Relaxed structures from a DFT study of the asymmetric 30° grain boundary (-1 -5 7)/(1 -7 5) in C54 TiSi2

They can include metastable forms and reference structures, such as a clean host or a free molecule. Learned potentials proposed many of the starting structures, and made any amorphous part.

A form of the boundary (136 Si and 68 Ti atoms), relaxed in r2SCAN:
204
Lattice="7.6103 0 0.0053 2.4128 11.5434 -0.0048 -0.4622 -4.9162 32.9501" pbc="T T T"
Si 2.392 7.57 0.056
Si 6.928 6.674 0.306
Ti 9.238 10.188 0.366
Ti 6.178 9.297 0.602
Si 6.051 1.262 0.659
Si 3.003 0.364 0.896
Si 5.348 3.926 1.026
Si 2.297 3.052 1.25
Ti 4.603 6.561 1.316
Ti 1.55 5.679 1.534
Si 3.843 9.185 1.59
Si 8.373 8.292 1.835
Si 0.724 0.344 1.965
Si 7.676 10.999 2.216
Ti 7.562 2.943 2.278
Si 6.816 5.563 2.546
Ti 4.516 2.048 2.553
Si 3.742 4.662 2.82
Si 6.085 8.274 2.924
Si 3.058 7.36 3.169
Ti 5.353 10.907 3.243
Ti 2.286 10.004 3.414
Si 2.189 1.971 3.494
Si 6.7 1.061 3.813
Si 1.476 4.657 3.845
Si 6.009 3.762 4.153
Ti 8.315 7.249 4.154
Ti 5.263 6.369 4.412
Si 7.585 9.948 4.505
Si 4.493 9.051 4.752
Si 1.354 0.194 5.014
Si 4.502 1.062 5.04
Ti 3.645 3.593 5.205
Ti 8.241 2.759 5.306
Si 2.975 6.228 5.436
Si 7.408 5.312 5.619
Si 2.215 8.845 5.583
Si 6.649 8.09 5.811
Ti 6.67 0 6.177
Ti 3.618 -0.89 6.411
Si 6.001 2.67 6.366
Si 2.413 1.688 6.761
Si 1.683 4.378 6.936
Si 5.346 5.782 6.963
Ti 8.864 6.98 7.04
Si 1.29 -0.751 7.195
Ti 4.338 8.16 7.18
Si 3.967 3.981 7.724
Si 9.464 9.35 7.849
Si 7.066 8.741 7.998
Ti 4.617 1.44 8.078
Ti 7.734 2.191 8.335
Si 6.977 6.392 8.726
Si 6.622 -0.063 8.878
Si 2.31 0.764 9.012
Si 2.596 7.325 9.133
Ti 1.572 4.975 9.361
Ti 4.604 5.831 9.499
Si 4.022 9.801 9.559
Si 4.45 -0.687 9.692
Si 3.786 3.423 9.947
Si 6.853 4.284 10.038
Ti 6.119 8.458 10.273
Si 6.08 1.994 10.388
Ti 9.174 9.396 10.473
Si 1.51 2.829 10.674
Si 8.347 7.057 10.881
Ti 0.688 0.437 10.967
Si 3.816 7.907 11.128
Ti 3.761 1.393 11.348
Si 3.057 5.577 11.539
Si 2.944 -0.951 11.728
Si 6.086 6.437 11.761
Si 5.976 -0.037 11.965
Ti 5.284 4.068 12.035
Ti 8.324 4.96 12.287
Si 7.646 9.161 12.472
Si 7.514 2.575 12.626
Si 0.675 -1.496 12.681
Si 2.963 3.492 12.915
Ti 2.263 7.668 13.087
Si 2.195 1.159 13.34
Ti 5.318 8.573 13.287
Si 5.256 2.072 13.611
Si 4.5 6.189 13.668
Si 7.54 7.084 13.889
Ti 4.434 -0.3 13.98
Ti 7.483 0.599 14.213
Si 6.784 4.726 14.305
Si 6.67 -1.769 14.595
Si 2.214 5.618 14.565
Si 2.096 -0.876 14.82
Ti 1.397 3.25 14.905
Ti 4.464 4.161 15.185
Si 3.758 8.318 15.29
Si 3.626 1.793 15.521
Si 6.806 9.21 15.52
Si 6.691 2.693 15.779
Ti 5.99 6.833 15.889
Ti 9.035 7.73 16.113
Si 5.923 0.347 16.217
Si 1.363 1.253 16.463
Si 8.221 5.356 16.485
Si 3.661 6.262 16.73
Ti 0.549 -1.122 16.835
Ti 3.593 -0.224 17.059
Si 2.893 3.916 17.169
Si 5.958 4.816 17.427
Si 5.19 8.942 17.423
Si 5.825 -1.71 17.658
Ti 5.119 2.448 17.762
Ti 8.186 3.358 18.042
Si 7.487 7.485 18.128
Si 7.37 0.991 18.383
Si 2.913 8.377 18.353
Si 2.8 1.883 18.643
Ti 2.101 6.01 18.735
Ti 5.149 6.909 18.967
Si 2.044 -0.476 19.058
Si 5.084 0.419 19.28
Si 4.328 4.537 19.336
Si 7.389 5.45 19.608
Ti 4.266 -1.964 19.661
Ti 7.321 -1.059 19.86
Si 6.621 3.117 20.033
Si 2.07 4.034 20.322
Si 8.908 8.105 20.267
Si 1.938 -2.552 20.476
Ti 1.26 1.648 20.66
Ti 4.299 2.54 20.913
Si 3.608 6.646 20.983
Si 3.497 0.172 21.186
Si 6.64 7.56 21.219
Si 6.527 1.032 21.409
Ti 5.823 5.216 21.599
Si 5.767 -1.299 21.82
Ti 8.895 6.171 21.98
Si 1.237 -0.449 22.066
Si 8.074 3.78 22.273
Ti 0.409 -2.788 22.475
Si 3.504 4.615 22.559
Ti 3.465 -1.849 22.675
Si 2.73 2.325 22.91
Si 5.797 3.186 23.001
Si 5.133 7.296 23.256
Si 5.562 -3.192 23.389
Ti 4.98 0.778 23.448
Ti 8.012 1.634 23.586
Si 6.987 -0.716 23.815
Si 7.273 5.844 23.935
Si 2.962 6.672 24.07
Si 2.607 0.216 24.221
Ti 1.85 4.418 24.613
Si 2.517 -2.133 24.949
Ti 4.967 5.169 24.869
Si 0.119 -2.741 25.099
Si 5.617 2.628 25.224
Ti 5.246 -1.551 25.768
Si 8.294 7.359 25.752
Ti 0.719 -0.371 25.907
Si 4.237 0.827 25.985
Si 7.901 2.231 26.012
Si 7.17 4.921 26.187
Ti 5.966 7.499 26.537
Si 3.583 3.939 26.582
Ti 2.914 6.609 26.771
Si 2.935 -1.481 27.136
Si 2.176 1.297 27.329
Si 7.369 -2.236 27.365
Si 6.609 0.381 27.512
Ti 1.342 3.85 27.642
Ti 5.939 3.016 27.742
Si 5.082 5.547 27.907
Si 8.23 6.414 27.934
Si 5.091 -2.443 28.196
Si 1.999 -3.339 28.442
Ti 4.321 0.239 28.536
Ti 1.268 -0.64 28.794
Si 3.575 2.847 28.794
Si 8.107 1.952 29.103
Si 2.884 5.548 29.135
Ti 7.298 -3.395 29.534
Si 7.394 4.637 29.453
Ti 4.231 -4.298 29.705
Si 6.526 -0.751 29.778
Si 3.499 -1.665 30.024
Si 5.841 1.946 30.127
Si 2.768 1.046 30.402
Ti 5.068 4.56 30.395
Si 1.908 -4.391 30.731
Ti 2.022 3.666 30.669
Si 8.86 6.265 30.983
Si 1.211 -1.684 31.112
Si 5.741 -2.576 31.358
Ti 8.033 0.93 31.413
Ti 4.981 0.048 31.632
Si 7.287 3.557 31.697
Si 4.236 2.683 31.922
Si 6.58 6.245 32.052
Ti 3.406 -2.689 32.346
Si 3.533 5.347 32.289
Ti 0.346 -3.579 32.581
Si 2.655 -0.065 32.642
Si 7.192 -0.961 32.892
